Relaxed surfaces of HgF2OH2 (P21/c)

Miller indices refer to the conventional cell with roughly a = 13.1 Å, b = 6.2 Å, c = 6.0 Å, beta = 90.0°. A slab's termination, or an adsorbate's site, needn't be the most stable one. Unless it was free, the lattice is the bulk crystal's, which may come from another functional.

A (100) slab (16 F, 16 H, 8 Hg and 8 O atoms), relaxed in r2SCAN+rVV10:
48
Lattice="6.1887 0 0 0 6.0029 0 0 0 26.3256" pbc="T T F"
F 0.166 1.451 7.113
F 2.928 4.452 7.113
H 5.161 0.616 7.545
H 5.387 2.528 7.533
H 4.122 3.618 7.545
H 3.896 5.529 7.533
O 4.52 0.077 8.092
H 0.848 0.365 8.094
H 1.188 2.227 8.057
O 4.763 3.079 8.092
H 2.247 3.366 8.094
H 1.906 5.228 8.057
O 1.752 2.747 8.685
O 1.342 5.748 8.685
Hg 3.387 1.198 9.611
Hg 5.896 4.199 9.611
F 5.634 1.76 10.327
F 3.649 4.762 10.327
F 2.544 1.851 11.478
F 0.551 4.852 11.478
Hg 0.322 1.354 12.251
Hg 2.772 4.356 12.251
F 4.763 2.938 12.777
F 4.52 5.939 12.777
F 1.669 0.064 13.549
F 1.425 3.065 13.549
Hg 3.417 1.647 14.074
Hg 5.866 4.649 14.074
F 5.638 1.15 14.848
F 3.645 4.152 14.848
F 2.54 1.241 15.998
F 0.555 4.242 15.998
Hg 0.293 1.803 16.715
Hg 2.801 4.805 16.715
O 4.847 0.255 17.64
O 4.436 3.256 17.64
H 3.942 2.637 18.232
O 1.425 2.924 18.234
H 5.341 5.638 18.232
O 1.669 5.926 18.234
H 4.283 0.775 18.269
H 5 3.776 18.269
H 2.293 0.474 18.792
H 2.066 2.385 18.78
H 0.801 3.475 18.792
H 1.028 5.387 18.78
F 3.261 1.551 19.213
F 6.022 4.552 19.213

A (100) slab (32 F, 32 H, 16 Hg and 16 O atoms), relaxed in r2SCAN+rVV10 with the first 56 atoms held:
96
Lattice="6.1887 0 0 0 6.0029 0 0 0 39.434" pbc="T T F"
Hg 0.327 1.353 12.262
Hg 2.768 4.354 12.262
F 4.767 2.941 12.766
F 4.516 5.942 12.766
F 1.673 0.061 13.56
F 1.422 3.062 13.56
Hg 3.421 1.649 14.064
Hg 5.862 4.65 14.064
F 5.637 1.144 14.846
F 3.647 4.145 14.846
F 2.567 1.266 15.997
F 0.528 4.268 15.997
Hg 0.295 1.788 16.711
Hg 2.799 4.789 16.711
O 4.797 0.213 17.629
O 4.486 3.214 17.629
O 1.498 2.989 18.132
O 1.596 5.991 18.132
H 3.972 2.622 18.223
H 5.311 5.624 18.223
H 4.249 0.745 18.257
H 5.034 3.746 18.257
H 2.221 0.504 18.714
H 2.09 2.435 18.709
H 0.873 3.506 18.714
H 1.005 5.436 18.709
F 3.235 1.535 19.256
F 6.048 4.537 19.256
F 0.14 1.477 20.178
F 2.954 4.478 20.178
H 5.184 0.578 20.725
H 5.316 2.508 20.72
H 4.099 3.579 20.725
H 3.967 5.51 20.72
H 0.877 0.39 21.211
H 1.155 2.268 21.177
H 2.217 3.392 21.211
H 1.94 5.269 21.177
O 4.592 0.023 21.302
O 4.691 3.025 21.302
O 1.702 2.8 21.805
O 1.392 5.801 21.805
Hg 3.39 1.225 22.723
Hg 5.893 4.226 22.723
F 5.661 1.746 23.437
F 3.622 4.748 23.437
F 2.542 1.869 24.588
F 0.552 4.87 24.588
Hg 0.327 1.364 25.37
Hg 2.768 4.365 25.37
F 4.767 2.952 25.874
F 4.516 5.953 25.874
F 1.673 0.072 26.668
F 1.422 3.073 26.668
Hg 3.421 1.66 27.173
Hg 5.862 4.661 27.173
F 0.167 1.449 7.126
F 2.927 4.45 7.126
H 5.388 2.523 7.545
H 3.895 5.524 7.545
H 5.159 0.612 7.556
H 4.124 3.613 7.556
O 4.52 0.072 8.103
H 0.846 0.362 8.11
H 1.19 2.225 8.07
O 4.763 3.073 8.103
H 2.248 3.364 8.11
H 1.905 5.226 8.07
O 1.753 2.744 8.7
O 1.341 5.745 8.7
Hg 3.389 1.192 9.624
Hg 5.894 4.193 9.624
F 5.64 1.751 10.334
F 3.643 4.753 10.334
F 2.546 1.849 11.49
F 0.548 4.85 11.49
F 5.641 1.164 27.944
F 3.642 4.165 27.944
F 2.546 1.261 29.1
F 0.549 4.263 29.1
Hg 0.295 1.821 29.811
Hg 2.8 4.822 29.811
O 4.848 0.269 30.734
O 4.436 3.27 30.734
H 3.941 2.65 31.324
O 1.425 2.941 31.331
H 5.342 5.651 31.324
O 1.669 5.942 31.331
H 4.284 0.788 31.364
H 4.999 3.789 31.364
H 2.294 0.49 31.889
H 2.065 2.401 31.878
H 0.8 3.491 31.889
H 1.029 5.402 31.878
F 3.261 1.564 32.308
F 6.022 4.565 32.308
